Relaxed structures: Pnma BaCu2Se2(001) on P-421m BaTe3(101)

2 cells of BaCu2Se2(001) on 1 of BaTe3(101), with [010] along [010]; the film is strained by −4.1% and −4.5% in the plane and +3.5% along its normal. The learned potential PET-MAD placed the film on the substrate, for up to three pairs of terminations. DFT then relaxed up to 6 Å on each side of the interface, with the rest of the substrate held and the rest of the film rigid, and the same atoms of each slab alone.

The interface (32 Ba, 40 Cu, 40 Se and 36 Te atoms), relaxed in r2SCAN+rVV10:
148
Lattice="7.9709 0 0 0 9.1174 0 0 0 64" pbc="T T F"
Te 5.621 1.037 6.645
Ba 4.074 7.283 7.825
Te 0.132 6.874 8.122
Te 2.45 4.04 8.181
Te 6.355 4.738 8.61
Te 4.152 1.899 8.841
Ba 7.95 1.724 9.372
Te 1.678 7.636 10.323
Te 5.687 8.207 10.701
Ba 3.984 5.025 11.387
Te 0.013 4.834 11.854
Te 2.385 1.945 12.169
Te 6.37 2.645 12.522
Te 3.985 8.857 12.844
Ba 0 8.596 13.313
Te 1.601 5.444 14.077
Te 5.586 6.114 14.485
Ba 3.985 2.963 15.248
Te 0 2.702 15.718
Te 2.385 8.913 16.039
Te 6.37 0.496 16.392
Te 3.985 6.708 16.713
Ba 0 6.447 17.183
Te 1.601 3.295 17.946
Te 5.586 3.965 18.355
Ba 3.985 0.814 19.118
Te 0 0.553 19.588
Te 2.385 6.764 19.909
Te 6.37 7.465 20.262
Te 3.985 4.559 20.583
Ba 0 4.298 21.053
Te 1.601 1.146 21.816
Te 5.586 1.816 22.224
Ba 3.985 7.782 22.988
Te 0 7.521 23.457
Te 2.385 4.615 23.779
Te 6.34 5.321 24.052
Te 3.963 2.403 24.411
Ba 7.953 2.124 24.9
Te 1.605 8.132 25.701
Te 5.623 8.669 26.126
Ba 3.994 5.593 26.836
Te 0.148 5.028 27.364
Te 2.214 2.662 27.705
Te 6.189 3.075 27.824
Te 4.044 0.38 28.262
Ba 7.897 0.203 28.893
Te 2.056 6.787 29.61
Cu 2.185 2.732 30.259
Cu 6.138 2.792 30.354
Se 4.174 3.968 30.978
Se 0.182 3.705 31.209
Cu 3.997 6.285 31.221
Cu 0.303 6.035 31.284
Se 6.275 0.608 31.713
Cu 4.221 1.675 31.671
Se 2.087 0.828 31.886
Cu 2.074 7.588 32.066
Cu 6.135 7.413 32.181
Cu 0.101 1.765 32.818
Se 0.158 6.973 33.516
Se 4.127 7.027 33.514
Ba 2.215 4.315 33.568
Ba 6.09 4.363 33.567
Ba 2.153 9.018 35.112
Ba 6.125 9.005 35.118
Se 0.14 2.419 35.241
Se 4.148 2.385 35.312
Cu 0.158 6.32 35.845
Cu 4.143 6.32 35.845
Cu 2.148 2.971 36.65
Cu 6.134 2.971 36.65
Se 2.149 5.377 36.707
Se 6.135 5.377 36.707
Cu 0.156 1.564 37.624
Cu 4.141 1.564 37.624
Se 0.154 8.273 37.565
Se 4.139 8.273 37.565
Cu 2.148 7.338 38.434
Cu 6.133 7.338 38.434
Se 2.149 2.134 39.018
Se 6.135 2.134 39.018
Ba 0.156 4.702 39.14
Ba 4.141 4.702 39.14
Ba 0.154 0.14 40.7
Ba 4.14 0.14 40.7
Se 2.147 6.692 40.82
Se 6.132 6.692 40.82
Cu 2.146 2.777 41.405
Cu 6.131 2.777 41.405
Cu 0.153 6.124 42.217
Cu 4.139 6.124 42.217
Se 0.154 3.716 42.275
Se 4.139 3.716 42.275
Se 2.149 0.821 43.13
Se 6.135 0.821 43.13
Cu 2.147 7.53 43.194
Cu 6.132 7.53 43.194
Cu 0.156 1.758 43.997
Cu 4.141 1.758 43.997
Se 0.154 6.959 44.586
Se 4.139 6.959 44.586
Ba 2.147 4.391 44.707
Ba 6.132 4.391 44.707
Ba 2.149 8.954 46.267
Ba 6.134 8.954 46.267
Se 0.155 2.4 46.389
Se 4.141 2.4 46.389
Cu 0.158 6.32 46.978
Cu 4.143 6.32 46.978
Cu 2.148 2.971 47.783
Cu 6.134 2.971 47.783
Se 2.149 5.377 47.841
Se 6.135 5.377 47.841
Se 0.154 8.273 48.699
Se 4.139 8.273 48.699
Cu 0.156 1.564 48.758
Cu 4.141 1.564 48.758
Cu 2.148 7.338 49.568
Cu 6.133 7.338 49.568
Se 2.149 2.134 50.152
Se 6.135 2.134 50.152
Ba 0.156 4.702 50.274
Ba 4.141 4.702 50.274
Ba 0.154 0.14 51.834
Ba 4.14 0.14 51.834
Se 2.147 6.692 51.953
Se 6.132 6.692 51.953
Cu 2.146 2.827 52.5
Cu 6.131 2.827 52.5
Se 0.153 3.74 53.407
Se 4.139 3.74 53.407
Cu 0.153 6.169 53.36
Cu 4.138 6.169 53.36
Se 2.152 0.797 54.198
Se 6.137 0.797 54.198
Cu 2.145 7.491 54.349
Cu 6.131 7.491 54.349
Cu 0.159 1.821 55.095
Cu 4.145 1.821 55.095
Se 0.154 6.925 55.781
Se 4.139 6.925 55.781
Ba 2.144 4.344 55.862
Ba 6.13 4.344 55.862
Ba 2.148 0.026 57.175
Ba 6.133 0.026 57.175
Se 0.153 2.401 57.452
Se 4.138 2.401 57.452

The strained slab of Pnma BaCu2Se2(001) alone (20 Ba, 40 Cu and 40 Se atoms), relaxed in r2SCAN+rVV10:
100
Lattice="7.9709 0 0 0 9.1174 0 0 0 40.32" pbc="T T F"
Se 0.844 4.152 6.704
Se 4.831 4.151 6.702
Cu 2.934 2.931 7.174
Cu 6.92 2.928 7.175
Cu 0.322 6.098 7.687
Cu 4.309 6.096 7.687
Se 2.065 0.918 8.135
Se 6.051 0.916 8.136
Cu 2.228 7.682 8.473
Cu 6.214 7.68 8.473
Cu 0.071 1.613 9.118
Cu 4.057 1.613 9.117
Ba 2.148 4.368 9.788
Ba 6.134 4.368 9.787
Se 0.173 7.064 9.771
Se 4.158 7.064 9.771
Ba 2.134 9.044 11.421
Ba 6.119 9.044 11.421
Se 0.141 2.444 11.498
Se 4.126 2.443 11.498
Cu 0.142 6.338 12.093
Cu 4.128 6.338 12.093
Cu 2.133 2.99 12.897
Cu 6.119 2.99 12.897
Se 2.134 5.396 12.955
Se 6.119 5.396 12.955
Se 0.139 8.291 13.813
Se 4.124 8.291 13.813
Cu 0.141 1.582 13.872
Cu 4.126 1.582 13.872
Cu 2.132 7.357 14.682
Cu 6.118 7.357 14.682
Se 2.134 2.152 15.266
Se 6.12 2.152 15.266
Ba 0.141 4.721 15.388
Ba 4.126 4.721 15.388
Ba 0.139 0.159 16.948
Ba 4.125 0.159 16.948
Se 2.131 6.711 17.068
Se 6.117 6.711 17.068
Cu 2.13 2.796 17.653
Cu 6.116 2.796 17.653
Se 0.138 3.735 18.523
Se 4.124 3.735 18.523
Cu 0.138 6.143 18.465
Cu 4.124 6.143 18.465
Se 2.134 0.84 19.378
Se 6.119 0.84 19.378
Cu 2.131 7.549 19.442
Cu 6.117 7.549 19.442
Cu 0.141 1.777 20.245
Cu 4.126 1.777 20.245
Se 0.138 6.978 20.834
Se 4.124 6.978 20.834
Ba 2.131 4.41 20.955
Ba 6.117 4.41 20.955
Ba 2.134 8.973 22.515
Ba 6.119 8.973 22.515
Se 0.14 2.419 22.637
Se 4.125 2.419 22.637
Cu 0.142 6.338 23.226
Cu 4.128 6.338 23.226
Cu 2.133 2.99 24.031
Cu 6.119 2.99 24.031
Se 2.134 5.396 24.089
Se 6.119 5.396 24.089
Se 0.139 8.291 24.947
Se 4.124 8.291 24.947
Cu 0.141 1.582 25.006
Cu 4.126 1.582 25.006
Cu 2.132 7.357 25.816
Cu 6.118 7.357 25.816
Se 2.134 2.152 26.399
Se 6.12 2.152 26.399
Ba 0.141 4.721 26.522
Ba 4.126 4.721 26.522
Ba 0.139 0.159 28.082
Ba 4.125 0.159 28.082
Se 2.131 6.711 28.201
Se 6.117 6.711 28.201
Cu 2.131 2.846 28.748
Cu 6.116 2.846 28.748
Cu 0.137 6.188 29.608
Cu 4.123 6.188 29.608
Se 0.138 3.758 29.655
Se 4.123 3.758 29.655
Se 2.136 0.816 30.446
Se 6.122 0.816 30.446
Cu 2.13 7.509 30.597
Cu 6.115 7.509 30.597
Cu 0.144 1.839 31.343
Cu 4.129 1.839 31.343
Se 0.139 6.944 32.029
Se 4.124 6.944 32.029
Ba 2.129 4.362 32.11
Ba 6.114 4.362 32.11
Ba 2.133 0.045 33.423
Ba 6.118 0.045 33.423
Se 0.137 2.419 33.7
Se 4.123 2.419 33.7

The interface (32 Ba, 40 Cu, 40 Se and 36 Te atoms), relaxed in r2SCAN+rVV10:
148
Lattice="7.9709 0 0 0 9.1174 0 0 0 64.8" pbc="T T F"
Te 5.621 1.037 6.59
Ba 4.074 7.283 7.77
Te 2.45 4.04 8.126
Te 0.132 6.874 8.067
Te 6.355 4.738 8.555
Te 4.152 1.899 8.785
Ba 7.95 1.724 9.317
Te 1.678 7.636 10.268
Te 5.687 8.207 10.646
Ba 3.984 5.025 11.331
Te 0.013 4.834 11.799
Te 2.385 1.945 12.114
Te 6.37 2.645 12.467
Te 3.985 8.857 12.789
Ba 0 8.596 13.258
Te 1.601 5.444 14.021
Te 5.586 6.114 14.43
Ba 3.985 2.963 15.193
Te 0 2.702 15.663
Te 2.385 8.913 15.984
Te 6.37 0.496 16.337
Te 3.985 6.708 16.658
Ba 0 6.447 17.128
Te 1.601 3.295 17.891
Te 5.586 3.965 18.3
Ba 3.985 0.814 19.063
Te 0 0.553 19.533
Te 2.385 6.764 19.854
Te 6.37 7.465 20.207
Te 3.985 4.559 20.528
Ba 0 4.298 20.998
Te 1.601 1.146 21.761
Te 5.586 1.816 22.169
Ba 3.985 7.782 22.933
Te 0 7.521 23.402
Te 2.385 4.615 23.724
Te 6.376 5.327 24.113
Te 3.985 2.413 24.393
Ba 7.934 2.169 24.88
Te 1.657 8.119 25.588
Te 5.566 8.806 26.071
Ba 3.939 5.581 26.762
Te 0.094 5.476 27.262
Te 2.31 2.533 27.604
Te 6.389 3.344 28.098
Te 3.941 0.367 28.254
Ba 0.188 8.982 28.624
Te 1.652 5.933 29.607
Se 6.313 0.487 31.141
Se 2.262 0.552 31.117
Ba 4.279 3.002 31.086
Ba 0.302 3.108 31.227
Ba 0.339 7.639 32.748
Ba 4.294 7.698 32.706
Se 6.277 5.111 32.798
Se 2.352 5.075 32.88
Cu 6.328 1.14 33.443
Cu 2.306 1.188 33.432
Cu 4.336 4.534 34.233
Cu 0.31 4.559 34.24
Se 0.323 2.146 34.321
Se 4.322 2.124 34.279
Cu 2.333 5.875 35.2
Cu 6.298 5.87 35.172
Se 2.321 8.31 35.166
Se 6.3 8.298 35.165
Cu 0.323 0.145 36.011
Cu 4.314 0.154 36.008
Se 0.326 5.383 36.61
Se 4.319 5.381 36.618
Ba 2.328 2.807 36.709
Ba 6.301 2.806 36.717
Ba 2.322 7.357 38.271
Ba 6.307 7.357 38.271
Se 0.329 0.805 38.39
Se 4.314 0.805 38.39
Cu 0.327 4.72 38.975
Cu 4.313 4.72 38.975
Cu 2.321 1.373 39.787
Cu 6.306 1.373 39.787
Se 2.321 3.78 39.845
Se 6.306 3.78 39.845
Se 0.331 6.676 40.7
Se 4.316 6.676 40.7
Cu 0.328 9.084 40.764
Cu 4.314 9.084 40.764
Cu 2.323 5.739 41.567
Cu 6.308 5.739 41.567
Se 2.321 0.537 42.156
Se 6.306 0.537 42.156
Ba 0.329 3.105 42.277
Ba 4.314 3.105 42.277
Ba 0.33 7.66 43.837
Ba 4.316 7.66 43.837
Se 2.322 5.097 43.96
Se 6.308 5.097 43.96
Cu 2.325 1.177 44.549
Cu 6.31 1.177 44.549
Se 0.331 2.119 45.411
Se 4.316 2.119 45.411
Cu 0.33 4.526 45.353
Cu 4.316 4.526 45.353
Cu 2.323 5.933 46.328
Cu 6.309 5.933 46.328
Se 2.321 8.341 46.269
Se 6.307 8.341 46.269
Cu 0.33 0.159 47.138
Cu 4.315 0.159 47.138
Se 0.331 5.363 47.722
Se 4.316 5.363 47.722
Ba 2.323 2.795 47.844
Ba 6.308 2.795 47.844
Ba 2.322 7.357 49.404
Ba 6.307 7.357 49.404
Se 0.329 0.805 49.524
Se 4.314 0.805 49.524
Cu 0.327 4.72 50.109
Cu 4.313 4.72 50.109
Cu 2.321 1.373 50.921
Cu 6.306 1.373 50.921
Se 2.321 3.78 50.979
Se 6.306 3.78 50.979
Se 0.331 6.676 51.834
Se 4.316 6.676 51.834
Cu 0.328 9.084 51.898
Cu 4.314 9.084 51.898
Cu 2.323 5.739 52.701
Cu 6.308 5.739 52.701
Se 2.321 0.487 53.295
Se 6.307 0.487 53.295
Ba 0.329 3.04 53.294
Ba 4.314 3.04 53.294
Se 2.32 4.965 55.034
Se 6.305 4.965 55.034
Ba 0.324 7.699 55.036
Ba 4.31 7.699 55.036
Cu 2.336 1.487 55.52
Cu 6.322 1.487 55.52
Cu 0.323 4.313 56.259
Cu 4.308 4.313 56.259
Se 0.342 1.948 56.646
Se 4.327 1.948 56.646
Cu 2.29 5.975 57.077
Cu 6.275 5.975 57.077
Cu 0.232 9.026 57.86
Cu 4.217 9.026 57.86
Se 2.233 7.878 58.231
Se 6.219 7.878 58.231

The strained slab of Pnma BaCu2Se2(001) alone (20 Ba, 40 Cu and 40 Se atoms), relaxed in r2SCAN+rVV10:
100
Lattice="7.9709 0 0 0 9.1174 0 0 0 40.32" pbc="T T F"
Se 2.325 0.539 6.593
Se 6.311 0.539 6.593
Ba 0.333 2.902 6.852
Ba 4.318 2.903 6.852
Ba 0.333 7.716 8.176
Ba 4.318 7.717 8.177
Se 2.326 5.116 8.257
Se 6.311 5.116 8.256
Cu 2.326 1.135 8.941
Cu 6.311 1.135 8.941
Cu 0.332 4.576 9.711
Cu 4.317 4.575 9.713
Se 0.333 2.145 9.844
Se 4.318 2.145 9.844
Cu 2.324 5.878 10.647
Cu 6.311 5.877 10.647
Se 2.326 8.309 10.643
Se 6.311 8.308 10.643
Cu 0.333 0.112 11.532
Cu 4.319 0.111 11.532
Se 0.333 5.385 12.087
Se 4.318 5.385 12.088
Ba 2.325 2.81 12.231
Ba 6.311 2.81 12.231
Ba 2.326 7.349 13.763
Ba 6.311 7.349 13.763
Se 0.333 0.797 13.883
Se 4.318 0.797 13.883
Cu 0.332 4.711 14.468
Cu 4.317 4.711 14.468
Cu 2.325 1.365 15.28
Cu 6.31 1.365 15.28
Se 2.325 3.772 15.338
Se 6.31 3.772 15.338
Se 0.335 6.668 16.193
Se 4.32 6.668 16.193
Cu 0.332 9.076 16.257
Cu 4.318 9.076 16.257
Cu 2.327 5.73 17.059
Cu 6.313 5.73 17.059
Se 2.325 0.529 17.649
Se 6.31 0.529 17.649
Ba 0.333 3.097 17.77
Ba 4.318 3.097 17.77
Ba 0.335 7.652 19.33
Ba 4.32 7.652 19.33
Se 2.326 5.088 19.452
Se 6.312 5.088 19.452
Cu 2.329 1.169 20.041
Cu 6.314 1.169 20.041
Cu 0.334 4.518 20.846
Cu 4.32 4.518 20.846
Se 0.335 2.111 20.904
Se 4.32 2.111 20.904
Cu 2.327 5.925 21.821
Cu 6.313 5.925 21.821
Se 2.325 8.333 21.762
Se 6.311 8.333 21.762
Cu 0.334 0.151 22.631
Cu 4.319 0.151 22.631
Se 0.335 5.355 23.214
Se 4.321 5.355 23.214
Ba 2.327 2.786 23.337
Ba 6.312 2.786 23.337
Ba 2.326 7.349 24.897
Ba 6.311 7.349 24.897
Se 0.333 0.797 25.016
Se 4.318 0.797 25.016
Cu 0.332 4.711 25.601
Cu 4.317 4.711 25.601
Cu 2.325 1.365 26.413
Cu 6.31 1.365 26.413
Se 2.325 3.772 26.472
Se 6.31 3.772 26.472
Se 0.335 6.668 27.327
Se 4.32 6.668 27.327
Cu 0.332 9.076 27.39
Cu 4.318 9.076 27.39
Cu 2.327 5.73 28.193
Cu 6.313 5.73 28.193
Se 2.326 0.479 28.788
Se 6.311 0.479 28.788
Ba 0.333 3.032 28.787
Ba 4.319 3.032 28.787
Se 2.324 4.957 30.527
Se 6.309 4.957 30.527
Ba 0.328 7.69 30.528
Ba 4.314 7.69 30.528
Cu 2.341 1.479 31.012
Cu 6.326 1.479 31.012
Cu 0.327 4.304 31.752
Cu 4.312 4.304 31.752
Se 0.346 1.94 32.139
Se 4.332 1.94 32.139
Cu 2.294 5.967 32.569
Cu 6.28 5.967 32.569
Cu 0.236 9.018 33.353
Cu 4.221 9.018 33.353
Se 2.237 7.87 33.724
Se 6.223 7.87 33.724

The interface (32 Ba, 40 Cu, 40 Se and 36 Te atoms), relaxed in r2SCAN+rVV10:
148
Lattice="7.9709 0 0 0 9.1174 0 0 0 64.8" pbc="T T F"
Te 5.621 1.037 6.675
Ba 4.074 7.283 7.854
Te 2.45 4.04 8.211
Te 0.132 6.874 8.152
Te 6.355 4.738 8.639
Te 4.152 1.899 8.87
Ba 7.95 1.724 9.402
Te 1.678 7.636 10.352
Te 5.687 8.207 10.731
Ba 3.984 5.025 11.416
Te 0.013 4.834 11.884
Te 2.385 1.945 12.199
Te 6.37 2.645 12.552
Te 3.985 8.857 12.873
Ba 0 8.596 13.343
Te 1.601 5.444 14.106
Te 5.586 6.114 14.515
Ba 3.985 2.963 15.278
Te 0 2.702 15.748
Te 2.385 8.913 16.069
Te 6.37 0.496 16.422
Te 3.985 6.708 16.743
Ba 0 6.447 17.213
Te 1.601 3.295 17.976
Te 5.586 3.965 18.384
Ba 3.985 0.814 19.148
Te 0 0.553 19.617
Te 2.385 6.764 19.939
Te 6.37 7.465 20.292
Te 3.985 4.559 20.613
Ba 0 4.298 21.082
Te 1.601 1.146 21.846
Te 5.586 1.816 22.254
Ba 3.985 7.782 23.017
Te 0 7.521 23.487
Te 2.385 4.615 23.808
Te 6.354 5.318 24.166
Te 3.996 2.421 24.493
Ba 0.027 2.163 24.904
Te 1.633 8.098 25.683
Te 5.593 8.854 26.081
Ba 3.97 5.632 26.92
Te 7.869 5.225 27.469
Te 2.32 2.617 27.644
Te 3.947 0.401 28.22
Ba 0.152 0.142 28.632
Te 6.173 3.271 28.609
Te 1.433 6.245 29.534
Se 2.404 0.105 31.122
Cu 6.485 2.509 31.065
Se 6.333 9.108 31.163
Cu 2.485 2.468 31.47
Cu 4.338 8.649 32.21
Cu 0.413 8.696 32.169
Se 0.436 3.253 32.434
Se 4.502 3.334 32.387
Ba 6.509 5.87 32.356
Ba 2.456 5.776 32.693
Ba 6.415 1.292 34.239
Ba 2.437 1.261 34.317
Se 0.449 7.728 34.37
Se 4.447 7.707 34.383
Cu 4.446 3.959 34.724
Cu 0.439 3.942 34.75
Se 6.428 4.761 35.736
Cu 6.441 7.179 35.723
Se 2.444 4.734 35.764
Cu 2.443 7.173 35.758
Se 0.446 1.85 36.657
Se 4.431 1.85 36.657
Cu 0.448 8.559 36.716
Cu 4.433 8.559 36.716
Cu 2.44 2.784 37.526
Cu 6.425 2.784 37.526
Se 2.441 7.989 38.11
Se 6.427 7.989 38.11
Ba 0.448 5.42 38.232
Ba 4.433 5.42 38.232
Ba 0.446 0.865 39.793
Ba 4.432 0.865 39.793
Se 2.439 3.43 39.912
Se 6.424 3.43 39.912
Cu 2.438 7.345 40.497
Cu 6.423 7.345 40.497
Cu 0.445 3.998 41.309
Cu 4.431 3.998 41.309
Se 0.446 6.406 41.367
Se 4.431 6.406 41.367
Se 2.441 0.184 42.222
Se 6.426 0.184 42.222
Cu 2.438 2.592 42.286
Cu 6.424 2.592 42.286
Cu 0.448 8.364 43.089
Cu 4.433 8.364 43.089
Se 0.446 3.163 43.678
Se 4.431 3.163 43.678
Ba 2.439 5.731 43.799
Ba 6.424 5.731 43.799
Ba 2.441 1.168 45.359
Ba 6.426 1.168 45.359
Se 0.447 7.722 45.482
Se 4.432 7.722 45.482
Cu 0.45 3.803 46.071
Cu 4.435 3.803 46.071
Se 2.441 4.745 46.933
Se 6.426 4.745 46.933
Cu 2.44 7.151 46.875
Cu 6.426 7.151 46.875
Se 0.446 1.85 47.791
Se 4.431 1.85 47.791
Cu 0.448 8.559 47.85
Cu 4.433 8.559 47.85
Cu 2.44 2.784 48.66
Cu 6.425 2.784 48.66
Se 2.441 7.989 49.244
Se 6.427 7.989 49.244
Ba 0.448 5.42 49.366
Ba 4.433 5.42 49.366
Ba 0.446 0.865 50.926
Ba 4.432 0.865 50.926
Se 2.439 3.43 51.046
Se 6.424 3.43 51.046
Cu 2.438 7.345 51.631
Cu 6.423 7.345 51.631
Cu 0.445 3.998 52.443
Cu 4.431 3.998 52.443
Se 0.446 6.406 52.501
Se 4.431 6.406 52.501
Se 2.441 0.167 53.398
Se 6.426 0.167 53.398
Cu 2.437 2.579 53.411
Cu 6.423 2.579 53.411
Cu 0.448 8.413 54.394
Cu 4.433 8.413 54.394
Se 0.445 3.148 54.775
Se 4.431 3.148 54.775
Ba 2.438 5.729 54.808
Ba 6.423 5.729 54.808
Ba 2.438 1.271 56.554
Ba 6.423 1.271 56.554
Se 0.447 7.805 56.768
Se 4.433 7.805 56.768
Cu 0.451 4.081 57.03
Cu 4.437 4.081 57.03
Cu 2.442 6.681 57.605
Cu 6.427 6.681 57.605
Se 2.444 4.371 58.17
Se 6.43 4.371 58.17

The strained slab of Pnma BaCu2Se2(001) alone (20 Ba, 40 Cu and 40 Se atoms), relaxed in r2SCAN+rVV10:
100
Lattice="7.9709 0 0 0 9.1174 0 0 0 40.32" pbc="T T F"
Se 2.434 9.028 6.567
Se 6.417 9.027 6.566
Cu 2.431 2.213 7.114
Cu 6.417 2.212 7.114
Cu 0.44 8.745 7.677
Cu 4.426 8.743 7.683
Se 0.439 3.36 7.918
Se 4.425 3.36 7.919
Ba 2.432 5.953 8.145
Ba 6.418 5.953 8.145
Ba 2.432 1.276 9.903
Ba 6.417 1.276 9.903
Se 0.44 7.795 9.96
Se 4.425 7.793 9.962
Cu 0.44 4.016 10.249
Cu 4.425 4.016 10.251
Se 2.432 4.782 11.295
Se 6.418 4.782 11.295
Cu 2.431 7.209 11.33
Cu 6.419 7.209 11.33
Se 0.438 1.893 12.241
Se 4.424 1.893 12.241
Cu 0.44 8.602 12.3
Cu 4.426 8.602 12.3
Cu 2.432 2.828 13.11
Cu 6.418 2.828 13.11
Se 2.434 8.032 13.694
Se 6.419 8.032 13.694
Ba 0.44 5.463 13.816
Ba 4.426 5.463 13.816
Ba 0.439 0.908 15.377
Ba 4.424 0.908 15.377
Se 2.431 3.473 15.496
Se 6.417 3.473 15.496
Cu 2.43 7.388 16.081
Cu 6.415 7.388 16.081
Cu 0.438 4.042 16.893
Cu 4.423 4.042 16.893
Se 0.438 6.449 16.951
Se 4.423 6.449 16.951
Se 2.434 0.227 17.806
Se 6.419 0.227 17.806
Cu 2.431 2.635 17.87
Cu 6.416 2.635 17.87
Cu 0.44 8.407 18.673
Cu 4.426 8.407 18.673
Se 0.438 3.206 19.262
Se 4.423 3.206 19.262
Ba 2.431 5.774 19.383
Ba 6.417 5.774 19.383
Ba 2.433 1.211 20.943
Ba 6.419 1.211 20.943
Se 0.44 7.765 21.066
Se 4.425 7.765 21.066
Cu 0.442 3.846 21.655
Cu 4.427 3.846 21.655
Se 2.434 4.788 22.517
Se 6.419 4.788 22.517
Cu 2.433 7.194 22.459
Cu 6.418 7.194 22.459
Se 0.438 1.893 23.375
Se 4.424 1.893 23.375
Cu 0.44 8.602 23.434
Cu 4.426 8.602 23.434
Cu 2.432 2.828 24.244
Cu 6.418 2.828 24.244
Se 2.434 8.032 24.828
Se 6.419 8.032 24.828
Ba 0.44 5.463 24.95
Ba 4.426 5.463 24.95
Ba 0.439 0.908 26.51
Ba 4.424 0.908 26.51
Se 2.431 3.473 26.63
Se 6.417 3.473 26.63
Cu 2.43 7.388 27.215
Cu 6.415 7.388 27.215
Cu 0.438 4.042 28.026
Cu 4.423 4.042 28.026
Se 0.438 6.449 28.085
Se 4.423 6.449 28.085
Se 2.433 0.21 28.982
Se 6.419 0.21 28.982
Cu 2.43 2.622 28.995
Cu 6.415 2.622 28.995
Cu 0.44 8.456 29.978
Cu 4.426 8.456 29.978
Se 0.438 3.191 30.359
Se 4.423 3.191 30.359
Ba 2.43 5.772 30.392
Ba 6.416 5.772 30.392
Ba 2.43 1.314 32.138
Ba 6.416 1.314 32.138
Se 0.44 7.848 32.352
Se 4.425 7.848 32.352
Cu 0.444 4.124 32.614
Cu 4.429 4.124 32.614
Cu 2.434 6.724 33.189
Cu 6.42 6.724 33.189
Se 2.437 4.415 33.754
Se 6.422 4.415 33.754
